Relaxed structures from a DFT study of these cases:
- O in place of one W atom 2.2 Å below the W(110) surface
- O in place of one W atom 4.4 Å below the W(110) surface

They can include metastable forms, forms that only their symmetry keeps from distorting, and reference structures, such as a clean host or a free molecule. Many lattices were held, and may come from another functional. Learned potentials proposed many of the starting structures, and made any amorphous part.

A slab (1 O and 47 W atoms), relaxed in rev-vdW-DF2 with the first 16 atoms held:
48
Lattice="7.7703 0 0 -2.5901 7.3259 0 0 0 24.7" pbc="T T F"
W 0 0 5.5
W 2.59 0.916 5.5
W 5.18 1.831 5.5
W 0 2.747 5.5
W 2.59 3.663 5.5
W 5.18 4.579 5.5
W 0 5.494 5.5
W 2.59 6.41 5.5
W 3.885 0 7.743
W 6.475 0.916 7.743
W 1.295 1.831 7.743
W 3.885 2.747 7.743
W -1.295 3.663 7.743
W 1.295 4.579 7.743
W 3.885 5.494 7.743
W -1.295 6.41 7.743
W 2.591 0.913 9.983
W 5.183 1.831 9.984
W 0 2.747 9.994
W 2.592 3.661 9.987
W 5.182 4.581 9.986
W 0 5.493 9.991
W 2.591 6.409 9.994
W -2.587 7.325 9.993
W 3.891 0.001 12.223
W 6.479 0.91 12.237
W 1.296 1.831 12.222
W 3.882 2.749 12.219
W 6.471 3.663 12.225
W 1.286 4.584 12.235
W 3.885 5.492 12.223
W -1.297 6.414 12.229
W 2.616 3.659 14.446
W 2.575 0.888 14.471
W 5.187 1.832 14.463
W 0.006 2.756 14.484
W 5.202 4.605 14.488
W 0.012 5.479 14.49
W 2.593 6.392 14.498
W -2.578 7.314 14.502
W 1.287 1.804 16.549
W 3.907 0.078 16.596
W 6.419 0.943 16.603
W 3.87 2.777 16.614
W 3.856 5.479 16.616
W 6.446 3.651 16.685
W 1.304 4.566 16.69
O -0.214 4.671 17.926

A slab (1 O and 47 W atoms), relaxed in rev-vdW-DF2 with the first 16 atoms held:
48
Lattice="7.7703 0 0 -2.5901 7.3259 0 0 0 24.7" pbc="T T F"
W 0 0 5.5
W 2.59 0.916 5.5
W 5.18 1.831 5.5
W 0 2.747 5.5
W 2.59 3.663 5.5
W 5.18 4.579 5.5
W 0 5.494 5.5
W 2.59 6.41 5.5
W 3.885 0 7.743
W 6.475 0.916 7.743
W 1.295 1.831 7.743
W 3.885 2.747 7.743
W -1.295 3.663 7.743
W 1.295 4.579 7.743
W 3.885 5.494 7.743
W -1.295 6.41 7.743
W 0.001 0.001 9.995
W 2.588 0.913 9.979
W 5.18 1.831 9.989
W -0.001 2.747 9.992
W 2.59 3.662 9.989
W 5.181 4.58 9.981
W 0.001 5.496 9.995
W 2.591 6.409 9.992
W 3.887 0.001 12.228
W 6.484 0.911 12.23
W 1.295 1.834 12.228
W 3.884 2.746 12.218
W -1.295 3.661 12.223
W 1.287 4.586 12.229
W 3.884 5.494 12.223
W -1.296 6.408 12.233
W 2.572 0.891 14.482
W 5.187 1.848 14.471
W 0.011 2.746 14.461
W 2.603 3.675 14.471
W 5.196 4.601 14.476
W -0.006 5.488 14.512
W 2.585 6.42 14.461
W 5.176 7.318 14.512
W 6.435 0.953 16.6
W 1.277 1.87 16.589
W 1.343 4.553 16.6
W 1.338 7.322 16.588
W 3.869 2.724 16.652
W -1.273 3.675 16.665
W 3.889 5.52 16.665
O 4.928 4.224 17.812

A slab (1 O and 47 W atoms), relaxed in rev-vdW-DF2 with the first 16 atoms held:
48
Lattice="7.7703 0 0 -2.5901 7.3259 0 0 0 24.7" pbc="T T F"
W 0 0 5.5
W 2.59 0.916 5.5
W 5.18 1.831 5.5
W 0 2.747 5.5
W 2.59 3.663 5.5
W 5.18 4.579 5.5
W 0 5.494 5.5
W 2.59 6.41 5.5
W 3.885 0 7.743
W 6.475 0.916 7.743
W 1.295 1.831 7.743
W 3.885 2.747 7.743
W -1.295 3.663 7.743
W 1.295 4.579 7.743
W 3.885 5.494 7.743
W -1.295 6.41 7.743
W 0.002 0.003 9.984
W 2.589 0.914 9.986
W 5.182 1.828 9.981
W -0.004 2.751 9.998
W 2.586 3.664 9.981
W 5.182 4.581 9.99
W 0.002 5.498 9.984
W 2.596 6.408 9.998
W 3.881 0.008 12.213
W 6.474 0.92 12.226
W 1.304 1.83 12.213
W 3.895 2.761 12.203
W 6.463 3.667 12.231
W 1.3 4.579 12.226
W 3.893 5.484 12.232
W -1.307 6.393 12.237
W 0.025 2.749 14.427
W 2.583 6.434 14.427
W 2.596 0.923 14.459
W 5.187 1.884 14.459
W 2.637 3.687 14.459
W -0.019 5.486 14.465
W 5.179 7.305 14.465
O 4.648 3.826 15.411
W 6.478 3.65 16.488
W 3.872 5.493 16.488
W 6.445 0.915 16.631
W 1.253 1.834 16.629
W 1.304 4.55 16.631
W -1.297 6.407 16.602
W 1.312 7.287 16.629
W 3.749 2.555 16.815

A slab (1 O and 47 W atoms), relaxed in rev-vdW-DF2 with the first 16 atoms held:
48
Lattice="7.7703 0 0 -2.5901 7.3259 0 0 0 24.7" pbc="T T F"
W 0 0 5.5
W 2.59 0.916 5.5
W 5.18 1.831 5.5
W 0 2.747 5.5
W 2.59 3.663 5.5
W 5.18 4.579 5.5
W 0 5.494 5.5
W 2.59 6.41 5.5
W 3.885 0 7.743
W 6.475 0.916 7.743
W 1.295 1.831 7.743
W 3.885 2.747 7.743
W -1.295 3.663 7.743
W 1.295 4.579 7.743
W 3.885 5.494 7.743
W -1.295 6.41 7.743
W -0.001 0.005 9.979
W 2.597 0.911 9.982
W 5.185 1.829 9.989
W -0.01 2.755 9.997
W 2.585 3.662 9.979
W 5.185 4.575 9.996
W 0.004 5.491 9.989
W 2.599 6.404 9.995
W 6.475 0.917 12.218
W 1.302 1.826 12.207
W 3.869 2.756 12.206
W 1.294 4.578 12.218
W 3.895 5.487 12.233
W -1.309 6.422 12.206
W 1.299 7.323 12.22
W 6.436 3.691 12.251
W 0.143 2.646 14.445
W 2.623 0.892 14.463
W 5.153 1.874 14.467
W 2.634 3.67 14.469
O 6.195 3.861 14.455
W -0.049 5.505 14.466
W 2.606 6.399 14.458
W 5.188 7.282 14.469
W 6.381 3.729 16.473
W 6.459 0.943 16.61
W 1.298 1.829 16.646
W 3.841 2.789 16.632
W 1.264 4.585 16.61
W 3.84 5.526 16.614
W -1.35 6.438 16.632
W 1.306 7.318 16.618

A slab (1 O and 47 W atoms), relaxed in rev-vdW-DF2 with the first 16 atoms held:
48
Lattice="7.7703 0 0 -2.5901 7.3259 0 0 0 24.7" pbc="T T F"
W 0 0 5.5
W 2.59 0.916 5.5
W 5.18 1.831 5.5
W 0 2.747 5.5
W 2.59 3.663 5.5
W 5.18 4.579 5.5
W 0 5.494 5.5
W 2.59 6.41 5.5
W 3.885 0 7.743
W 6.475 0.916 7.743
W 1.295 1.831 7.743
W 3.885 2.747 7.743
W -1.295 3.663 7.743
W 1.295 4.579 7.743
W 3.885 5.494 7.743
W -1.295 6.41 7.743
W 2.575 0.928 9.973
W 5.186 1.827 9.99
W 0 2.747 9.988
W 2.601 3.655 9.964
W 5.164 4.589 9.973
W -0.023 5.511 10.024
W 2.59 6.41 9.988
W -2.581 7.32 9.997
W 6.485 0.909 12.202
W 1.31 1.79 12.206
W 3.93 2.716 12.206
W -1.297 3.735 12.211
W 1.443 4.474 12.192
W 3.929 5.494 12.206
O -0.253 5.674 12.19
W 1.227 7.304 12.211
W 5.187 1.827 14.44
W 0.005 2.748 14.434
W -0.03 5.516 14.421
W 2.591 6.406 14.434
W -2.583 7.321 14.419
W 2.578 0.932 14.459
W 2.602 3.655 14.465
W 5.161 4.585 14.459
W 6.512 0.89 16.585
W 1.297 1.831 16.617
W 3.902 2.736 16.609
W -1.275 3.653 16.599
W 1.281 4.589 16.591
W 3.887 5.493 16.617
W -1.278 6.398 16.586
W 1.312 7.312 16.598

A slab (1 O and 47 W atoms), relaxed in rev-vdW-DF2 with the first 16 atoms held:
48
Lattice="7.7703 0 0 -2.5901 7.3259 0 0 0 24.7" pbc="T T F"
W 0 0 5.5
W 2.59 0.916 5.5
W 5.18 1.831 5.5
W 0 2.747 5.5
W 2.59 3.663 5.5
W 5.18 4.579 5.5
W 0 5.494 5.5
W 2.59 6.41 5.5
W 3.885 0 7.743
W 6.475 0.916 7.743
W 1.295 1.831 7.743
W 3.885 2.747 7.743
W -1.295 3.663 7.743
W 1.295 4.579 7.743
W 3.885 5.494 7.743
W -1.295 6.41 7.743
W 7.769 0 9.995
W 2.573 0.892 10.005
W 5.173 1.837 9.977
W -0.003 2.753 9.991
W 2.598 3.658 9.977
W 5.192 4.595 9.955
W 0.001 5.493 9.995
W 2.596 6.409 9.991
W 6.452 0.949 12.188
W 1.281 1.804 12.209
W 3.883 2.744 12.209
W -1.298 3.729 12.189
W 1.334 4.568 12.188
W 3.948 5.514 12.189
W 1.274 7.303 12.209
O -1.82 5.668 13.082
W 2.59 0.915 14.434
W -0.022 2.715 14.446
W -0.024 5.496 14.378
W 2.568 6.379 14.446
W -2.581 7.303 14.378
W 5.169 1.796 14.463
W 2.56 3.64 14.463
W 5.109 4.477 14.569
W 6.469 0.865 16.604
W 1.261 1.788 16.609
W 6.448 3.606 16.634
W 1.249 4.556 16.604
W 3.84 5.45 16.634
W -1.31 6.389 16.573
W 1.266 7.28 16.609
W 3.836 2.678 16.654
